Relaxed point defects in CuTaPd2 (P4/mmm)

Each is one defect in a periodic cell, named by the atoms that it adds and removes. Nearby atoms may have rearranged, and its site needn't be the most stable one. Unless it was free, the lattice is the bulk crystal's, which may come from another functional.

One Pd vacancy (Cu16Pd31Ta16), relaxed in r2SCAN:
63
Lattice="-5.6887 -5.6887 7.2571 -5.6887 5.6887 7.2571 -22.7549 0 14.5143" pbc="T T T"
Ta -2.83 0.003 3.575
Pd -7.109 -1.426 5.559
Pd -7.107 1.406 5.581
Cu -8.54 -2.836 7.258
Cu -8.549 -0.025 7.259
Pd -7.043 -4.274 8.897
Pd -7.101 -1.43 8.95
Pd -7.11 1.408 8.934
Pd -7.097 4.28 8.892
Pd -9.966 -1.425 8.97
Pd -9.967 1.41 8.951
Ta -8.531 2.846 10.842
Ta -14.215 -2.837 10.948
Ta -11.369 -2.841 10.929
Ta -14.218 0.008 10.929
Ta -11.379 -0.002 10.915
Ta -8.533 -0.006 10.886
Ta -11.384 2.844 10.886
Pd -15.656 -4.278 12.834
Pd -18.492 -1.42 12.817
Pd -15.66 -1.418 12.838
Pd -18.491 1.441 12.789
Pd -15.656 1.447 12.81
Pd -15.655 4.27 12.793
Pd -12.779 -1.402 12.88
Pd -12.785 1.429 12.852
Cu -19.903 -2.851 14.515
Cu -17.091 -2.86 14.516
Cu -14.23 -2.852 14.513
Cu -17.092 0.035 14.515
Cu -14.271 0.03 14.513
Cu -19.884 0.061 14.527
Cu -19.93 2.825 14.527
Cu -17.09 2.863 14.514
Cu -17.089 5.666 14.515
Pd -18.491 -4.277 16.227
Pd -21.34 -1.354 16.154
Pd -18.496 -1.412 16.207
Pd -15.659 -1.421 16.191
Cu -21.316 1.439 16.171
Pd -18.522 1.449 16.237
Pd -15.654 1.439 16.214
Pd -18.491 4.263 16.248
Ta -22.752 -2.83 18.089
Ta -19.917 -2.832 18.128
Ta -22.744 0.011 18.101
Ta -19.924 0.019 18.128
Ta -17.067 0.006 18.139
Ta -22.736 2.831 18.128
Ta -22.749 5.688 18.139
Pd -27.003 -1.425 20.046
Pd -24.18 -1.426 20.038
Pd -27.024 -4.269 20.074
Pd -26.997 1.41 20.067
Pd -24.173 1.411 20.05
Pd -27.014 4.282 20.109
Cu -28.382 -2.818 21.784
Cu -28.409 -0.026 21.772
Cu -25.581 -0.024 21.771
Cu -28.414 2.795 21.77
Pd -26.995 -1.456 23.494
Pd -27.005 1.412 23.471
Ta -31.275 -2.851 25.386
